Relaxed structures: Fd-3m ZnCr2O4(110) on F-43m GaAs(110)

1 cell of ZnCr2O4(110) on 2 of GaAs(110), with [1-10] along [001]; the film is strained by −3.1% and −4.2% in the plane and +3.1% along its normal. The learned potential PET-MAD placed the film on the substrate, for up to three pairs of terminations. DFT then relaxed up to 6 Å on each side of the interface, with the rest of the substrate held and the rest of the film rigid, and the same atoms of each slab alone.

The interface (24 As, 28 Cr, 24 Ga, 56 O and 14 Zn atoms), relaxed in r2SCAN+rVV10:
146
Lattice="0 5.6497 0 -7.9899 0 0 0 0 60.48" pbc="T T F"
As -4.003 1.229 7.618
As -0.008 1.229 7.618
Ga -6 2.421 8.287
Ga -2.005 2.421 8.287
Ga -3.996 0.015 9.772
Ga -0.001 0.015 9.772
As -5.995 4.246 9.872
As -2 4.246 9.872
As -3.996 1.387 11.838
As -0.001 1.387 11.838
Ga -5.992 2.811 11.869
Ga -1.998 2.811 11.869
Ga -3.995 0 13.851
Ga 0 0 13.851
As -5.992 4.237 13.851
As -1.998 4.237 13.851
As -3.995 1.412 15.848
As 0 1.412 15.848
Ga -5.992 2.825 15.848
Ga -1.998 2.825 15.848
Ga -3.995 0 17.846
Ga 0 0 17.846
As -5.992 4.237 17.846
As -1.998 4.237 17.846
As -3.995 1.412 19.843
As 0 1.412 19.843
Ga -5.992 2.825 19.843
Ga -1.998 2.825 19.843
Ga -3.995 0 21.841
Ga 0 0 21.841
As -5.992 4.237 21.841
As -1.998 4.237 21.841
As -3.995 1.412 23.838
As 0 1.412 23.838
Ga -5.992 2.825 23.838
Ga -1.998 2.825 23.838
Ga -0.001 0.013 25.832
Ga -4.006 5.618 25.802
As -6.014 4.227 25.867
As -1.989 4.228 25.852
As -3.994 1.459 27.732
As -7.959 1.375 27.851
Ga -5.995 2.841 27.917
Ga -1.956 2.822 27.875
Ga -4.334 5.565 29.527
Ga -0.049 5.502 29.792
As -2.123 4.174 29.94
As -6.023 4.013 30.1
O -0.716 1.128 31.015
O -4.588 1.06 31.14
Cr -2.568 1.095 31.228
Cr -4.892 2.523 32.497
Zn -1.669 3.916 32.485
O -2.845 2.385 32.602
Cr -4.863 5.367 32.593
O -2.829 5.487 32.627
Zn -7.804 1.142 32.705
O -6.732 2.658 32.696
O -6.72 5.266 32.698
O -4.764 1.141 33.878
O -4.841 3.918 33.867
Cr -2.827 1.126 34.128
Cr -6.816 3.953 34.076
O -0.79 3.951 34.222
O -0.898 1.124 34.296
Zn -5.758 1.131 35.6
O -2.807 2.401 35.617
Cr -0.834 2.543 35.616
O -6.868 2.676 35.629
Zn -3.936 3.945 35.604
O -6.868 5.23 35.634
Cr -0.836 5.357 35.62
O -2.81 5.496 35.621
O -0.91 1.135 36.981
O -0.774 3.941 36.981
Cr -2.84 1.126 37.129
Cr -6.835 3.951 37.131
O -4.769 1.116 37.278
O -4.905 3.96 37.278
O -2.896 2.421 38.65
Zn -7.908 1.113 38.651
Cr -4.837 2.538 38.651
O -6.777 2.654 38.65
Zn -1.767 3.964 38.651
O -6.774 5.21 38.65
Cr -4.837 5.362 38.651
O -2.9 5.516 38.651
O -4.769 1.116 40.023
O -4.905 3.96 40.023
Cr -2.84 1.126 40.173
Cr -6.835 3.951 40.171
O -0.91 1.135 40.32
O -0.775 3.94 40.32
Zn -5.762 1.139 41.693
O -2.779 2.386 41.692
Cr -0.842 2.538 41.693
O -6.895 2.691 41.693
Zn -3.913 3.937 41.693
O -6.891 5.246 41.692
Cr -0.842 5.363 41.693
O -2.782 5.479 41.692
O -0.91 1.135 43.065
O -0.774 3.941 43.065
Cr -2.84 1.126 43.213
Cr -6.835 3.951 43.215
O -4.769 1.116 43.362
O -4.905 3.96 43.362
Zn -7.908 1.113 44.735
O -2.896 2.421 44.734
Cr -4.837 2.538 44.735
O -6.777 2.654 44.734
Zn -1.767 3.964 44.735
O -6.774 5.21 44.734
Cr -4.837 5.362 44.735
O -2.9 5.516 44.735
O -4.769 1.116 46.106
O -4.905 3.96 46.106
Cr -2.84 1.126 46.257
Cr -6.835 3.951 46.255
O -0.91 1.135 46.404
O -0.775 3.94 46.404
Zn -5.822 1.127 47.733
O -2.784 2.423 47.759
Cr -0.819 2.522 47.775
O -6.886 2.695 47.783
Zn -3.958 3.949 47.795
O -6.891 5.21 47.778
Cr -0.818 5.379 47.767
O -2.78 5.473 47.757
O -0.774 3.952 49.105
Cr -2.839 1.123 49.227
O -0.939 1.125 49.17
O -4.742 1.123 49.354
Cr -6.874 3.953 49.408
O -4.894 3.953 49.537
Zn -1.901 3.948 50.56
Cr -4.97 2.437 50.744
Cr -4.968 5.463 50.749
O -2.999 2.465 50.781
O -6.778 2.618 50.774
O -6.779 5.287 50.775
O -2.993 5.433 50.789
Zn -7.935 1.127 51.152
O -4.669 1.126 52.181
Cr -2.795 1.13 52.158
O -1.126 1.147 52.638

The strained slab of Fd-3m ZnCr2O4(110) alone (28 Cr, 56 O and 14 Zn atoms), relaxed in r2SCAN+rVV10:
98
Lattice="0 5.6497 0 -7.9899 0 0 0 0 35.84" pbc="T T F"
O -0.536 0.979 7.061
Cr -2.225 0.974 7.415
O -4.269 0.973 7.51
Zn -7.354 0.974 8.544
O -2.384 2.274 8.79
O -2.384 5.318 8.786
Cr -4.426 2.313 8.854
O -6.256 2.488 8.882
O -6.256 5.11 8.881
Cr -4.425 5.28 8.851
Zn -1.325 3.796 9.022
O -4.341 3.798 10.143
O -4.221 0.971 10.194
Cr -2.27 0.97 10.34
Cr -6.292 3.799 10.281
O -0.341 0.969 10.463
O -0.241 3.799 10.513
O -2.255 2.246 11.827
Cr -0.28 2.372 11.841
Zn -3.399 3.796 11.838
Cr -0.281 5.221 11.847
O -2.253 5.346 11.831
Zn -5.247 0.972 11.87
O -6.323 2.529 11.852
O -6.325 5.066 11.858
O -0.36 0.981 13.209
O -0.225 3.787 13.209
Cr -2.29 0.972 13.358
Cr -6.285 3.797 13.359
O -4.22 0.962 13.507
O -4.356 3.806 13.507
Zn -7.358 0.959 14.88
O -2.347 2.267 14.879
Cr -4.287 2.384 14.88
O -6.228 2.5 14.879
Zn -1.218 3.81 14.879
O -6.224 5.056 14.879
Cr -4.287 5.208 14.88
O -2.351 5.362 14.879
O -4.22 0.962 16.251
O -4.355 3.806 16.251
Cr -2.29 0.972 16.401
Cr -6.285 3.797 16.4
O -0.36 0.981 16.549
O -0.225 3.786 16.549
Zn -5.213 0.985 17.921
O -2.229 2.232 17.921
Cr -0.292 2.384 17.922
O -6.346 2.537 17.921
Zn -3.363 3.783 17.922
O -6.342 5.092 17.921
Cr -0.292 5.209 17.922
O -2.233 5.325 17.921
O -0.36 0.981 19.293
O -0.225 3.787 19.293
Cr -2.29 0.972 19.442
Cr -6.285 3.797 19.443
O -4.22 0.962 19.591
O -4.356 3.806 19.591
Zn -7.358 0.959 20.964
O -2.347 2.267 20.963
Cr -4.287 2.384 20.964
O -6.228 2.5 20.963
Zn -1.218 3.81 20.963
O -6.224 5.056 20.963
Cr -4.287 5.208 20.964
O -2.351 5.362 20.963
O -4.22 0.962 22.335
O -4.355 3.806 22.335
Cr -2.29 0.972 22.485
Cr -6.285 3.797 22.484
O -0.36 0.981 22.633
O -0.225 3.786 22.633
Zn -5.272 0.973 23.962
O -2.235 2.269 23.988
Cr -0.269 2.368 24.004
O -6.336 2.541 24.012
Zn -3.409 3.795 24.024
O -6.341 5.056 24.007
Cr -0.269 5.225 23.996
O -2.23 5.319 23.986
O -0.224 3.798 25.333
O -0.389 0.971 25.399
Cr -2.289 0.97 25.455
O -4.192 0.969 25.582
Cr -6.324 3.799 25.636
O -4.345 3.799 25.766
Zn -1.351 3.794 26.789
Cr -4.42 2.283 26.973
O -2.449 2.311 27.009
O -6.228 2.464 27.003
O -6.229 5.133 27.004
Cr -4.419 5.309 26.978
O -2.444 5.279 27.018
Zn -7.385 0.973 27.381
O -4.119 0.972 28.41
Cr -2.245 0.976 28.387
O -0.576 0.993 28.867
